Relaxed surfaces of MnTiV4O14 (P-3)

Miller indices refer to the conventional cell with roughly a = 5.2 Å, c = 13.7 Å. A slab's termination, or an adsorbate's site, needn't be the most stable one. Unless it was free, the lattice is the bulk crystal's, which may come from another functional.

A (10-10) slab (4 Mn, 56 O, 4 Ti and 16 V atoms, net moment 12 μB), relaxed in r2SCAN+U with the first 44 atoms held:
80
Lattice="10.3334 0 0 0 13.7266 0 0 0 25.2118" pbc="T T F"
Mn 2.583 0 9.117
Mn 7.75 0 9.117
Ti 2.583 6.863 9.117
Ti 7.75 6.863 9.117
O 1.079 1.082 9.423
O 6.245 1.082 9.423
O 4.132 5.722 9.408
O 9.299 5.722 9.408
O 3.6 1.082 10.268
O 8.767 1.082 10.268
O 1.557 5.722 10.313
O 6.724 5.722 10.313
V 0 1.618 10.609
V 5.167 1.618 10.609
O 0 3.382 10.609
O 5.167 3.382 10.609
V 0 5.146 10.609
V 5.167 5.146 10.609
O 3.106 8.004 10.604
O 8.273 8.004 10.604
O 2.096 12.644 10.573
O 7.262 12.644 10.573
O 0.488 1.082 12.136
O 5.654 1.082 12.136
O 4.644 5.722 12.105
O 9.811 5.722 12.105
V 2.583 8.58 12.1
V 7.75 8.58 12.1
O 2.583 10.345 12.1
O 7.75 10.345 12.1
V 2.583 12.108 12.1
V 7.75 12.108 12.1
O 1.026 8.004 12.396
O 6.193 8.004 12.396
O 4.15 12.644 12.442
O 9.316 12.644 12.442
O 3.618 8.004 13.301
O 8.785 8.004 13.301
O 1.505 12.644 13.286
O 6.671 12.644 13.286
Mn 0 0 13.592
Mn 5.167 0 13.592
Ti 0 6.863 13.592
Ti 5.167 6.863 13.592
O 0.249 8.432 6.004
O 5.415 8.428 6.002
O 10.003 12.247 6.158
O 4.833 12.25 6.16
V 5.102 8.572 7.536
V 10.27 8.573 7.538
V 0.09 12.047 7.661
V 5.255 12.047 7.662
O 1.682 12.867 7.841
O 6.847 12.866 7.842
O 3.542 7.83 7.862
O 8.709 7.83 7.863
O 0.093 10.292 8.045
O 5.257 10.291 8.04
O 1.038 7.523 8.443
O 6.206 7.526 8.444
O 4.116 12.866 8.7
O 9.283 12.868 8.697
O 3.634 0.859 14.009
O 8.8 0.857 14.013
O 1.542 6.203 14.27
O 6.708 6.194 14.263
O 2.493 3.436 14.668
O 7.66 3.431 14.674
O 4.204 5.899 14.848
O 9.371 5.897 14.848
O 0.902 0.861 14.867
O 6.067 0.858 14.87
V 2.495 1.68 15.047
V 7.661 1.676 15.052
V 2.647 5.154 15.176
V 7.814 5.152 15.175
O 2.917 1.477 16.548
O 8.082 1.471 16.553
O 2.335 5.295 16.709
O 7.499 5.3 16.707

A (10-10) slab (4 Mn, 56 O, 4 Ti and 16 V atoms, net moment 12 μB), relaxed in r2SCAN+U with the first 22 atoms held:
80
Lattice="10.3334 0 0 0 13.7266 0 0 0 25.2118" pbc="T T F"
O 0.249 8.432 6.004
O 5.415 8.428 6.002
O 10.003 12.247 6.158
O 4.833 12.25 6.16
V 5.102 8.572 7.536
V 10.27 8.573 7.538
V 0.09 12.047 7.661
V 5.255 12.047 7.662
O 1.682 12.867 7.841
O 6.847 12.866 7.842
O 3.542 7.83 7.862
O 8.709 7.83 7.863
O 0.093 10.292 8.045
O 5.257 10.291 8.04
O 1.038 7.523 8.443
O 6.206 7.526 8.444
O 4.116 12.866 8.7
O 9.283 12.868 8.697
Mn 2.583 0 9.117
Mn 7.75 0 9.117
Ti 2.583 6.863 9.117
Ti 7.75 6.863 9.117
O 4.082 5.533 9.141
O 9.253 5.538 9.148
O 1.146 1.239 9.319
O 6.313 1.24 9.32
O 1.589 5.304 9.779
O 6.755 5.297 9.759
O 3.651 1.166 10.17
O 8.817 1.165 10.171
V 0.019 5.071 10.306
V 5.187 5.07 10.295
V 0.044 1.646 10.521
V 5.211 1.647 10.521
O 2.143 12.711 10.536
O 7.31 12.711 10.536
O 5.055 3.377 10.678
O 10.222 3.375 10.679
O 2.772 7.795 10.702
O 7.935 7.79 10.706
O 4.871 5.937 11.75
O 10.027 5.93 11.764
O 0.652 1.073 12.027
O 5.818 1.074 12.027
O 2.735 10.347 11.982
O 7.9 10.346 11.98
V 2.684 12.103 12.059
V 7.85 12.103 12.059
V 2.617 8.605 12.226
V 7.783 8.605 12.228
O 4.227 12.621 12.457
O 9.394 12.619 12.458
O 1.14 8.26 12.941
O 6.307 8.262 12.947
O 3.799 8.06 13.247
O 8.966 8.065 13.249
O 1.576 12.583 13.227
O 6.742 12.583 13.227
Ti 0.09 6.661 13.399
Ti 5.26 6.659 13.392
Mn 0.161 0.125 13.452
Mn 5.328 0.126 13.452
O 3.805 1.021 13.817
O 8.972 1.021 13.816
O 1.655 5.783 13.762
O 6.826 5.781 13.752
O 4.306 5.814 14.683
O 9.469 5.822 14.695
O 1.064 0.896 14.76
O 6.231 0.897 14.759
O 2.666 3.371 14.925
O 7.835 3.372 14.924
V 2.693 1.597 15.03
V 7.86 1.598 15.029
V 2.702 5.139 15.021
V 7.865 5.14 15.02
O 2.194 5.641 16.422
O 7.344 5.64 16.417
O 3.173 1.14 16.458
O 8.34 1.141 16.457

A (10-10) slab with H2O added as an adsorbate (2 H, 4 Mn, 57 O, 4 Ti and 16 V atoms, net moment 12 μB), relaxed in r2SCAN+U with the first 22 atoms held:
83
Lattice="10.3334 0 0 0 13.7266 0 0 0 25.2118" pbc="T T F"
O 0.249 8.432 6.004
O 5.415 8.428 6.002
O 10.003 12.247 6.158
O 4.833 12.25 6.16
V 5.102 8.572 7.536
V 10.27 8.573 7.538
V 0.09 12.047 7.661
V 5.255 12.047 7.662
O 1.682 12.867 7.841
O 6.847 12.866 7.842
O 3.542 7.83 7.862
O 8.709 7.83 7.863
O 0.093 10.292 8.045
O 5.257 10.291 8.04
O 1.038 7.523 8.443
O 6.206 7.526 8.444
O 4.116 12.866 8.7
O 9.283 12.868 8.697
Mn 2.583 0 9.117
Mn 7.75 0 9.117
Ti 2.583 6.863 9.117
Ti 7.75 6.863 9.117
O 3.979 5.431 9.035
O 1.153 1.231 9.32
O 6.298 1.224 9.342
O 9.294 5.621 9.291
O 6.723 5.227 9.505
O 8.807 1.206 10.131
V 5.181 5.047 10.134
O 3.644 1.175 10.173
O 1.58 5.536 10.17
V 0.04 1.662 10.507
V 5.2 1.653 10.537
V 10.323 5.131 10.511
O 2.127 12.701 10.533
O 7.31 12.705 10.535
O 2.991 7.95 10.557
O 5.069 3.394 10.671
O 10.297 3.384 10.663
O 7.887 7.742 10.758
O 4.956 6.024 11.536
O 0.591 1.066 12.028
O 9.809 5.813 11.983
O 7.864 10.313 11.984
O 5.774 1.077 12.058
V 2.593 8.565 12.113
O 2.632 10.339 12.054
V 2.611 12.09 12.073
V 7.799 12.076 12.062
V 7.75 8.578 12.265
O 1.074 8.047 12.525
O 4.153 12.609 12.485
O 9.328 12.607 12.492
O 6.254 8.258 12.966
Ti 5.204 6.632 13.246
O 3.693 7.943 13.209
O 1.5 12.595 13.232
O 6.664 12.55 13.205
O 8.918 8.072 13.34
Mn 0.094 0.13 13.455
Mn 5.257 0.102 13.458
O 6.767 5.743 13.642
Ti 0.018 6.663 13.576
O 3.752 1.048 13.834
O 8.9 1.021 13.834
O 1.571 5.664 13.783
O 4.268 5.617 14.458
O 9.337 5.675 14.727
O 6.164 0.803 14.803
O 1.003 0.898 14.765
O 7.633 3.316 14.96
V 2.681 5.097 14.99
V 7.697 5.084 14.978
V 7.771 1.549 15.055
V 2.638 1.555 15.074
O 2.582 3.343 15.129
O 0.665 7.803 15.304
H 1.243 7.229 15.863
H 10.263 8.075 15.863
O 7.137 5.667 16.335
O 2.278 5.865 16.339
O 3.111 0.995 16.467
O 8.277 1.106 16.48

A (10-10) slab (4 Mn, 56 O, 4 Ti and 16 V atoms, net moment 12 μB), relaxed in r2SCAN+U with the first 22 atoms held:
80
Lattice="10.3334 0 0 0 13.7266 0 0 0 25.2118" pbc="T T F"
O 0.249 8.432 6.004
O 5.415 8.428 6.002
O 10.003 12.247 6.158
O 4.833 12.25 6.16
V 5.102 8.572 7.536
V 10.27 8.573 7.538
V 0.09 12.047 7.661
V 5.255 12.047 7.662
O 1.682 12.867 7.841
O 6.847 12.866 7.842
O 3.542 7.83 7.862
O 8.709 7.83 7.863
O 0.093 10.292 8.045
O 5.257 10.291 8.04
O 1.038 7.523 8.443
O 6.206 7.526 8.444
O 4.116 12.866 8.7
O 9.283 12.868 8.697
Mn 2.583 0 9.117
Mn 7.75 0 9.117
Ti 2.583 6.863 9.117
Ti 7.75 6.863 9.117
O 3.967 5.423 8.944
O 1.14 1.214 9.312
O 6.307 1.238 9.322
O 6.758 5.192 9.332
O 9.336 5.711 9.51
V 5.214 5.065 10.004
O 3.643 1.207 10.136
O 8.806 1.198 10.147
O 1.635 5.52 10.223
V 0.043 1.642 10.509
V 5.2 1.69 10.501
O 2.138 12.71 10.537
O 7.278 12.729 10.535
O 5.084 3.437 10.608
O 10.322 3.373 10.636
V 0.07 5.112 10.632
O 2.919 7.957 10.561
O 7.857 7.751 10.763
O 5.038 6.102 11.359
O 0.602 1.055 12.028
O 5.752 1.132 12.031
O 7.763 10.346 11.967
V 2.608 8.587 12.133
O 2.686 10.358 12.06
V 2.63 12.108 12.08
V 7.764 12.108 12.067
O 10.018 5.661 12.223
V 7.741 8.612 12.259
O 9.314 12.591 12.476
O 4.159 12.656 12.496
O 1.107 8.097 12.657
O 6.294 8.232 13.01
Ti 5.238 6.579 13.135
O 3.762 7.956 13.15
O 1.494 12.582 13.225
O 6.663 12.629 13.22
O 8.975 8.187 13.302
Mn 0.079 0.112 13.447
Mn 5.25 0.182 13.456
O 6.797 5.669 13.477
Ti 10.3 6.752 13.669
O 8.897 1.031 13.796
O 3.729 1.084 13.822
O 4.22 5.537 14.202
O 1.478 6.206 14.512
O 2.338 3.433 14.696
O 0.975 0.866 14.77
O 6.162 0.934 14.767
O 7.774 3.39 14.939
V 7.629 5.156 14.944
O 9.182 5.988 14.893
V 7.801 1.617 15.023
V 2.554 1.683 14.969
V 2.741 5.115 15.079
O 6.8 5.662 16.186
O 8.292 1.147 16.443
O 3.041 1.404 16.438
O 2.963 5.31 16.622

A (10-10) slab with NH3 added as an adsorbate (3 H, 4 Mn, 1 N, 56 O, 4 Ti and 16 V atoms, net moment 12 μB), relaxed in r2SCAN+U with the first 22 atoms held:
84
Lattice="10.3334 0 0 0 13.7266 0 0 0 25.2118" pbc="T T F"
O 0.249 8.432 6.004
O 5.415 8.428 6.002
O 10.003 12.247 6.158
O 4.833 12.25 6.16
V 5.102 8.572 7.536
V 10.27 8.573 7.538
V 0.09 12.047 7.661
V 5.255 12.047 7.662
O 1.682 12.867 7.841
O 6.847 12.866 7.842
O 3.542 7.83 7.862
O 8.709 7.83 7.863
O 0.093 10.292 8.045
O 5.257 10.291 8.04
O 1.038 7.523 8.443
O 6.206 7.526 8.444
O 4.116 12.866 8.7
O 9.283 12.868 8.697
Mn 2.583 0 9.117
Mn 7.75 0 9.117
Ti 2.583 6.863 9.117
Ti 7.75 6.863 9.117
O 9.17 5.45 9.205
O 4.106 5.586 9.221
O 6.219 1.126 9.322
O 1.223 1.287 9.261
O 8.762 1.481 9.581
O 1.554 5.287 9.707
O 6.697 5.506 10.117
O 3.627 1.124 10.258
V 10.28 1.653 10.32
V 0.018 5.028 10.318
V 5.119 5.082 10.441
V 5.194 1.616 10.536
O 2.1 12.697 10.515
O 5.097 3.356 10.577
O 8.049 7.887 10.632
O 2.74 7.83 10.7
O 7.548 12.891 10.717
O 10.309 3.352 10.796
O 0.052 0.694 11.674
O 10.096 5.95 11.755
O 4.571 5.742 11.948
O 5.892 1.102 12.039
O 2.668 10.404 12.048
O 7.687 10.355 11.998
V 2.617 12.171 12.064
V 2.598 8.648 12.224
V 7.764 8.596 12.177
V 7.771 12.095 12.217
O 4.143 12.739 12.453
O 6.302 8.08 12.814
O 9.269 12.394 12.92
O 1.148 8.254 12.976
O 3.809 8.125 13.219
O 8.962 8.113 13.215
O 1.537 12.735 13.218
O 6.574 12.586 13.3
Mn 5.257 0.222 13.437
Ti 5.156 6.618 13.444
Ti 0.07 6.675 13.404
Mn 0.009 0.138 13.485
O 3.838 1.312 13.662
O 8.806 1.089 13.806
O 6.681 5.65 13.791
O 1.599 5.792 13.911
O 1.048 1.541 13.976
O 9.358 5.848 14.641
O 6.136 0.969 14.792
V 2.579 1.778 14.773
O 4.232 6.012 14.882
V 7.761 1.621 15.07
O 7.791 3.388 15.138
V 7.784 5.162 15.062
O 2.757 3.491 15.224
V 2.658 5.263 15.21
H 10.226 12.164 15.354
N 0.055 13.165 15.36
H 0.982 13.366 15.748
H 9.672 13.633 15.934
O 2.607 0.798 16.036
O 8.311 1.002 16.438
O 7.293 5.776 16.428
O 2.096 5.796 16.581

A (10-10) slab with NH3 added as an adsorbate (3 H, 4 Mn, 1 N, 56 O, 4 Ti and 16 V atoms, net moment 12 μB), relaxed in r2SCAN+U with the first 22 atoms held:
84
Lattice="10.3334 0 0 0 13.7266 0 0 0 25.2118" pbc="T T F"
O 0.249 8.432 6.004
O 5.415 8.428 6.002
O 10.003 12.247 6.158
O 4.833 12.25 6.16
V 5.102 8.572 7.536
V 10.27 8.573 7.538
V 0.09 12.047 7.661
V 5.255 12.047 7.662
O 1.682 12.867 7.841
O 6.847 12.866 7.842
O 3.542 7.83 7.862
O 8.709 7.83 7.863
O 0.093 10.292 8.045
O 5.257 10.291 8.04
O 1.038 7.523 8.443
O 6.206 7.526 8.444
O 4.116 12.866 8.7
O 9.283 12.868 8.697
Mn 2.583 0 9.117
Mn 7.75 0 9.117
Ti 2.583 6.863 9.117
Ti 7.75 6.863 9.117
O 9.154 5.439 9.216
O 4.095 5.583 9.239
O 6.215 1.121 9.32
O 1.223 1.286 9.255
O 8.759 1.492 9.547
O 1.533 5.316 9.767
O 6.681 5.542 10.16
O 3.624 1.13 10.254
V 10.271 1.643 10.306
V 10.326 5.019 10.344
V 5.193 1.617 10.532
V 5.11 5.086 10.464
O 2.096 12.7 10.515
O 5.119 3.359 10.574
O 8.072 7.907 10.613
O 2.757 7.848 10.689
O 7.556 12.903 10.724
O 10.309 3.337 10.799
O 0.019 0.669 11.648
O 10.02 5.91 11.791
O 5.888 1.099 12.035
O 4.542 5.714 11.979
O 7.672 10.363 11.992
O 2.643 10.406 12.052
V 2.603 12.175 12.066
V 7.733 8.601 12.153
V 2.568 8.652 12.214
V 7.764 12.1 12.222
O 4.13 12.736 12.456
O 6.241 8.089 12.715
O 1.093 8.254 12.912
O 9.259 12.387 12.938
O 3.755 8.126 13.243
O 8.895 8.101 13.227
O 1.524 12.747 13.218
O 6.562 12.589 13.3
Mn 5.242 0.226 13.432
Ti 5.116 6.641 13.446
Ti 0.023 6.684 13.412
Mn 10.324 0.145 13.473
O 3.826 1.324 13.641
O 8.786 1.094 13.784
O 6.666 5.743 13.846
O 1.031 1.562 13.933
O 1.567 5.824 13.913
V 2.557 1.791 14.74
O 9.346 5.875 14.691
O 6.118 0.976 14.786
O 4.199 6.021 14.888
V 7.742 1.642 15.043
O 7.761 3.411 15.073
V 7.768 5.187 15.091
O 2.729 3.5 15.197
V 2.626 5.273 15.205
H 10.27 12.197 15.363
N 0.05 13.206 15.356
H 0.968 13.456 15.747
H 9.643 13.651 15.917
O 2.567 0.808 16.003
O 8.299 1.052 16.421
O 7.291 5.736 16.488
O 2.065 5.787 16.584
